Relaxed structures: P63mc BeO(10-10) on Fm-3m LiI(100)

3 cells of BeO(10-10) on 2 of LiI(100), with [0001] along [011]; the film is strained by +4.7% and −3.3% in the plane and −0.6% along its normal. The learned potential PET-MAD placed the film on the substrate, for up to three pairs of terminations. DFT then relaxed up to 6 Å on each side of the interface, with the rest of the substrate held and the rest of the film rigid, and the same atoms of each slab alone.

The strained slab of P63mc BeO(10-10) alone (42 Be and 42 O atoms), relaxed in r2SCAN+rVV10:
84
Lattice="4.2215 0 0 0 8.443 0 0 0 28" pbc="T T F"
O 0.096 0.67 6.737
O 0.096 3.484 6.737
O 0.096 6.298 6.737
Be 1.577 0.67 6.942
Be 1.577 3.484 6.942
Be 1.577 6.298 6.942
Be 3.823 2.077 7.343
Be 3.822 4.891 7.343
Be 3.823 7.705 7.343
O 2.189 2.077 7.403
O 2.189 4.891 7.403
O 2.189 7.706 7.403
O 0.081 2.076 9.019
Be 1.688 2.077 9.028
O 0.08 4.891 9.019
Be 1.687 4.891 9.028
O 0.081 7.705 9.018
Be 1.688 7.705 9.028
O 2.19 0.67 9.733
Be 3.82 0.669 9.743
O 2.19 3.484 9.733
Be 3.819 3.483 9.743
O 2.19 6.298 9.733
Be 3.82 6.298 9.743
O 0.078 0.667 11.321
Be 1.695 0.671 11.301
O 0.078 3.482 11.321
Be 1.695 3.485 11.301
O 0.078 6.296 11.321
Be 1.695 6.3 11.301
O 2.189 2.076 12.052
Be 3.806 2.078 12.071
O 2.189 4.89 12.052
Be 3.806 4.892 12.071
O 2.189 7.704 12.052
Be 3.806 7.706 12.071
O 0.078 2.075 13.635
Be 1.695 2.078 13.616
O 0.078 4.889 13.635
Be 1.695 4.893 13.616
O 0.078 7.703 13.635
Be 1.695 7.707 13.616
O 2.189 0.668 14.366
Be 3.806 0.67 14.385
O 2.189 3.483 14.366
Be 3.806 3.485 14.385
O 2.189 6.297 14.366
Be 3.806 6.299 14.385
O 0.078 0.667 15.95
Be 1.695 0.671 15.93
O 0.078 3.482 15.95
Be 1.695 3.485 15.93
O 0.078 6.296 15.95
Be 1.695 6.3 15.93
O 2.189 2.076 16.681
Be 3.806 2.078 16.7
O 2.189 4.89 16.681
Be 3.806 4.892 16.7
O 2.189 7.704 16.681
Be 3.806 7.706 16.7
O 0.083 2.076 18.264
Be 1.708 2.077 18.252
O 0.083 4.89 18.264
Be 1.708 4.892 18.252
O 0.083 7.705 18.264
Be 1.708 7.706 18.252
O 2.194 0.67 18.977
Be 3.8 0.67 18.965
O 2.194 3.485 18.977
Be 3.8 3.484 18.965
O 2.194 6.299 18.977
Be 3.8 6.298 18.965
O 0.082 0.671 20.587
Be 1.715 0.67 20.64
O 0.082 3.485 20.587
Be 1.715 3.484 20.64
O 0.082 6.299 20.587
Be 1.715 6.299 20.64
Be 3.693 2.078 21.041
Be 3.693 4.892 21.041
Be 3.693 7.707 21.041
O 2.209 2.077 21.254
O 2.209 4.891 21.254
O 2.209 7.705 21.254
